Relaxed surfaces of Cu2AlGaSe4 (I-4)

Miller indices refer to the conventional cell with roughly a = 5.6 Å, c = 11.0 Å. A slab's termination, or an adsorbate's site, needn't be the most stable one. Unless it was free, the lattice is the bulk crystal's, which may come from another functional.

A (101) slab (3 Al, 6 Cu, 3 Ga and 12 Se atoms), relaxed in r2SCAN with the first 10 atoms held:
24
Lattice="5.6024 0 0 -2.8012 6.2024 0 0 0 28.5089" pbc="T T F"
Se 1.391 5.529 11.442
Cu 2.801 3.672 12.068
Se 1.404 1.81 12.706
Cu 0 6.141 13.318
Se -1.391 4.266 13.936
Al 0 2.407 14.568
Se 4.199 0.553 15.189
Ga 2.801 4.876 15.817
Se 1.391 2.999 16.44
Cu 2.801 1.142 17.067
Se 1.025 4.248 7.396
Cu 2.732 5.54 8.052
Cu 2.49 2.973 8.691
Se 1.52 0.677 8.968
Al 0.104 4.929 9.465
Se -1.353 3.12 10.219
Ga 0.005 1.183 10.822
Se -1.403 5.469 17.705
Cu 0.099 3.676 18.391
Se 4.297 1.744 18.859
Al 2.814 6.015 19.614
Ga 2.41 2.176 20.215
Se 1.351 4.269 20.36
Se 1.396 0.469 21.4

A (101) slab (3 Al, 6 Cu, 3 Ga and 12 Se atoms), relaxed in r2SCAN with the first 10 atoms held:
24
Lattice="5.6024 0 0 -2.8012 6.2024 0 0 0 28.5179" pbc="T T F"
Cu 2.801 2.469 11.451
Se 1.41 0.594 12.068
Al 0 4.937 12.701
Se 4.199 3.084 13.322
Ga 0 1.204 13.95
Se 1.391 5.529 14.573
Cu 2.801 3.672 15.2
Se 1.404 1.81 15.837
Cu 0 6.141 16.449
Se -1.391 4.266 17.067
Se 1.398 3.088 7.127
Se -1.452 5.543 8.143
Al 2.36 1.432 8.394
Ga 0.014 3.806 8.905
Se 4.287 1.848 9.665
Cu -2.674 6.15 10.108
Se 1.405 4.363 10.839
Al 0.007 2.426 17.702
Se 4.245 0.522 18.299
Ga 2.908 4.885 19.045
Se 1.498 2.915 19.543
Cu 2.497 0.643 19.844
Cu -0.087 4.226 20.491
Se -1.76 5.562 21.133

A (110) slab (3 Al, 6 Cu, 3 Ga and 12 Se atoms), relaxed in r2SCAN with the first 8 atoms held:
24
Lattice="6.8056 0 0 -2.1937 6.4424 0 0 0 24.0569" pbc="T T F"
Cu 0 0 11.04
Se 0.039 2.414 11.049
Al 2.306 3.221 11.04
Se 2.34 5.628 11.031
Ga 3.403 0 13.021
Se 3.428 2.429 13.017
Cu -1.097 3.221 13.021
Se -1.082 5.636 13.025
Se 2.3 5.628 6.7
Se -0.053 2.414 7.087
Al 6.289 0.17 7.74
Cu 2.011 3.524 7.656
Cu 1.525 6.339 8.83
Se 3.451 2.364 9.112
Ga -1.1 3.282 9.063
Se -0.966 5.694 9.067
Al 0.006 0.051 15.006
Se 0.126 2.453 14.984
Se 2.374 5.598 14.972
Cu 2.564 3.126 15.206
Cu 3.09 0.316 16.411
Ga 5.233 3.377 16.388
Se -1.154 5.667 16.985
Se 3.362 2.422 17.338

A (102) slab (6 Al, 12 Cu, 6 Ga and 24 Se atoms), relaxed in r2SCAN with the first 16 atoms held:
48
Lattice="5.6024 0 0 0 15.7493 0 0 0 24.0054" pbc="T T F"
Cu 2.801 1.944 11.016
Se 1.404 3.913 11.03
Cu 2.801 5.882 11.016
Se 1.391 7.841 11.011
Ga 2.801 9.819 11.016
Se 1.398 11.801 11.017
Al 2.801 13.756 11.016
Se 1.41 15.72 11.007
Se 4.199 1.934 12.985
Al 0 3.889 12.985
Se 4.211 5.853 12.976
Cu 0 7.826 12.985
Se 4.205 9.795 12.998
Cu 0 11.763 12.985
Se 4.192 13.723 12.98
Ga 0 15.701 12.985
Se 1.301 11.797 6.735
Se 1.233 7.885 6.915
Se 1.4 15.735 6.868
Se 1.341 3.862 7.077
Cu 2.3 9.866 7.616
Ga 2.335 13.639 7.605
Cu 2.328 5.969 7.651
Al 2.336 1.895 7.864
Al 0.092 7.929 8.934
Cu 0.251 11.747 8.871
Cu 0.129 15.715 8.926
Se 4.227 9.883 9.045
Se 4.3 1.927 9.125
Ga 5.578 4.061 9.061
Se 4.196 5.989 9.07
Se 4.223 13.751 9.074
Se 1.43 3.788 14.928
Se 1.412 7.764 14.932
Al 2.789 9.681 14.947
Se 1.514 11.788 14.873
Se 1.385 15.738 14.97
Ga 2.887 5.775 15.068
Cu 2.899 13.806 15.057
Cu 3.133 1.929 15.155
Ga 5.201 11.8 16.239
Al 5.032 0.087 16.323
Cu 5.137 3.811 16.376
Cu 5.14 7.749 16.359
Se 4.127 9.814 16.936
Se 4.074 5.805 17.08
Se 4.176 13.752 17.116
Se 4.088 1.901 17.323

A (110) slab (6 Al, 12 Cu, 6 Ga and 24 Se atoms), relaxed in r2SCAN:
48
Lattice="7.923 0 0 0 11.0676 0 0 0 26.042" pbc="T T F"
Se 5.887 1.383 6.689
Se 1.916 1.363 7.167
Cu 4.04 0.464 7.727
Al 7.701 0.705 7.905
Cu 6.007 2.526 8.819
Se 4.121 4.117 8.841
Se 7.891 9.516 8.823
Se 0.036 4.082 9.005
Ga 2.158 2.878 9.054
Se 3.95 9.678 9.179
Cu 1.915 8.645 9.738
Ga 6.013 8.827 10.143
Cu 3.882 5.179 10.897
Cu 7.897 10.912 10.882
Se 5.89 1.267 10.989
Al 0.014 5.351 10.98
Se 5.877 6.618 10.989
Al 3.806 0.033 11.126
Se 1.885 1.414 11.118
Se 1.995 6.735 11.084
Cu 5.97 8.241 12.772
Ga 5.945 2.628 12.987
Se 3.961 4.06 13.022
Se 0.038 9.616 12.983
Se 3.962 9.594 13.02
Se 7.885 4.083 13.059
Ga 1.978 8.162 13.055
Cu 1.953 2.707 13.27
Al 4.117 5.567 14.916
Se 6.038 6.948 14.924
Se 5.928 1.201 14.958
Se 2.046 1.084 15.053
Se 2.033 6.801 15.053
Cu 4.041 10.713 15.145
Al 7.909 10.884 15.062
Cu 0.026 5.379 15.16
Ga 1.91 3.293 15.899
Cu 6.008 3.111 16.304
Se 3.973 4.144 16.864
Ga 5.765 8.412 16.988
Se 7.887 9.615 17.037
Se 0.032 3.982 17.219
Cu 1.916 8.059 17.223
Se 3.802 9.65 17.201
Al 0.222 6.239 18.137
Cu 3.883 5.998 18.315
Se 6.007 6.897 18.875
Se 2.036 6.917 19.353
